Relaxed structures from a DFT study of the reaction Te (adatom) + Si (top layer) → Te (top layer) + Si (adatom) (an adatom's exchange into the top layer) on clean Si(001)-2×1, strained by −1.5% in its plane

They can include metastable forms and reference structures, such as a clean host or a free molecule. Learned potentials proposed many of the starting structures, and made any amorphous part.

A slab (H32Si112Te), relaxed in r2SCAN+rVV10 with the first 64 atoms held:
145
Lattice="15.1441 0 0 0 15.1441 0 0 0 25" pbc="T T F"
H 1.893 0.771 6
H 5.679 0.771 6
H 9.465 0.771 6
H 13.251 0.771 6
H 1.893 3.015 6
H 5.679 3.015 6
H 9.465 3.015 6
H 13.251 3.015 6
H 1.893 4.557 6
H 5.679 4.557 6
H 9.465 4.557 6
H 13.251 4.557 6
H 1.893 6.801 6
H 5.679 6.801 6
H 9.465 6.801 6
H 13.251 6.801 6
H 1.893 8.343 6
H 5.679 8.343 6
H 9.465 8.343 6
H 13.251 8.343 6
H 1.893 10.587 6
H 5.679 10.587 6
H 9.465 10.587 6
H 13.251 10.587 6
H 1.893 12.129 6
H 5.679 12.129 6
H 9.465 12.129 6
H 13.251 12.129 6
H 1.893 14.373 6
H 5.679 14.373 6
H 9.465 14.373 6
H 13.251 14.373 6
Si 1.893 1.893 6.98
Si 5.679 1.893 6.98
Si 9.465 1.893 6.98
Si 13.251 1.893 6.98
Si 1.893 5.679 6.98
Si 5.679 5.679 6.98
Si 9.465 5.679 6.98
Si 13.251 5.679 6.98
Si 1.893 9.465 6.98
Si 5.679 9.465 6.98
Si 9.465 9.465 6.98
Si 13.251 9.465 6.98
Si 1.893 13.251 6.98
Si 5.679 13.251 6.98
Si 9.465 13.251 6.98
Si 13.251 13.251 6.98
Si 0 1.893 8.354
Si 3.786 1.893 8.354
Si 7.572 1.893 8.354
Si 11.358 1.893 8.354
Si 0 5.679 8.354
Si 3.786 5.679 8.354
Si 7.572 5.679 8.354
Si 11.358 5.679 8.354
Si 0 9.465 8.354
Si 3.786 9.465 8.354
Si 7.572 9.465 8.354
Si 11.358 9.465 8.354
Si 0 13.251 8.354
Si 3.786 13.251 8.354
Si 7.572 13.251 8.354
Si 11.358 13.251 8.354
Si 3.812 0.002 9.727
Si 7.52 0.002 9.727
Si 11.346 0.01 9.709
Si 15.095 0.001 9.72
Si 3.833 3.779 9.739
Si 7.555 3.788 9.719
Si 11.424 3.786 9.726
Si 15.125 3.78 9.736
Si 3.797 7.575 9.741
Si 7.52 7.57 9.732
Si 11.384 7.577 9.742
Si 15.091 7.574 9.736
Si 11.406 11.348 9.697
Si -0.001 11.36 9.727
Si 3.852 11.358 9.728
Si 7.54 11.355 9.704
Si 1.905 3.765 11.042
Si 9.492 3.791 10.993
Si 1.86 7.59 11.042
Si 9.447 7.578 11.027
Si 1.934 11.338 11.025
Si 9.48 11.357 10.957
Si 1.877 15.124 11.011
Si 9.439 15.139 11.031
Si 13.2 0.046 11.131
Si 13.259 11.325 11.138
Si 5.709 3.793 11.186
Si 13.279 3.797 11.207
Si 5.66 7.574 11.196
Si 13.24 7.591 11.219
Si 5.715 11.342 11.186
Si 5.666 15.138 11.19
Si 9.465 1.907 12.35
Si 9.402 9.503 12.326
Si 9.417 13.211 12.327
Si 1.863 1.843 12.394
Si 1.88 5.673 12.365
Si 9.469 5.671 12.357
Si 1.869 9.478 12.416
Si 1.976 13.242 12.363
Si 13.209 13.26 12.443
Si 5.698 1.9 12.595
Si 13.221 1.892 12.619
Si 5.675 5.677 12.614
Si 13.248 5.69 12.635
Si 5.708 9.456 12.619
Si 5.757 13.24 12.589
Si 13.323 9.5 12.651
Si 0.031 13.26 13.66
Si 11.243 9.457 13.764
Si 11.261 13.272 13.763
Si 0.04 1.787 13.942
Si 7.674 1.798 13.893
Si 3.717 2.002 13.881
Si 11.244 2.043 13.906
Si 11.256 5.545 13.912
Si 3.682 5.576 13.891
Si 0.089 5.823 13.919
Si 7.665 5.777 13.894
Si 7.695 9.509 13.905
Si 3.719 9.576 13.887
Si 3.801 13.066 13.875
Si 7.715 13.203 13.907
Si 0.142 9.519 14.013
Si 10.318 0.062 14.636
Si 10.31 7.519 14.645
Si 2.807 7.592 14.641
Si 3 15.083 14.595
Si 0.966 3.805 14.665
Si 8.576 3.79 14.652
Si 0.931 11.504 15.11
Si 0.715 15.005 15.166
Si 8.109 7.621 15.301
Si 8.117 15.096 15.301
Si 3.19 3.779 15.366
Si 10.792 3.792 15.441
Si 0.601 7.618 15.392
Si 3.312 11.346 15.409
Si 7.928 11.356 15.387
Te 10.673 11.367 15.417
Si 14.633 13.139 15.989
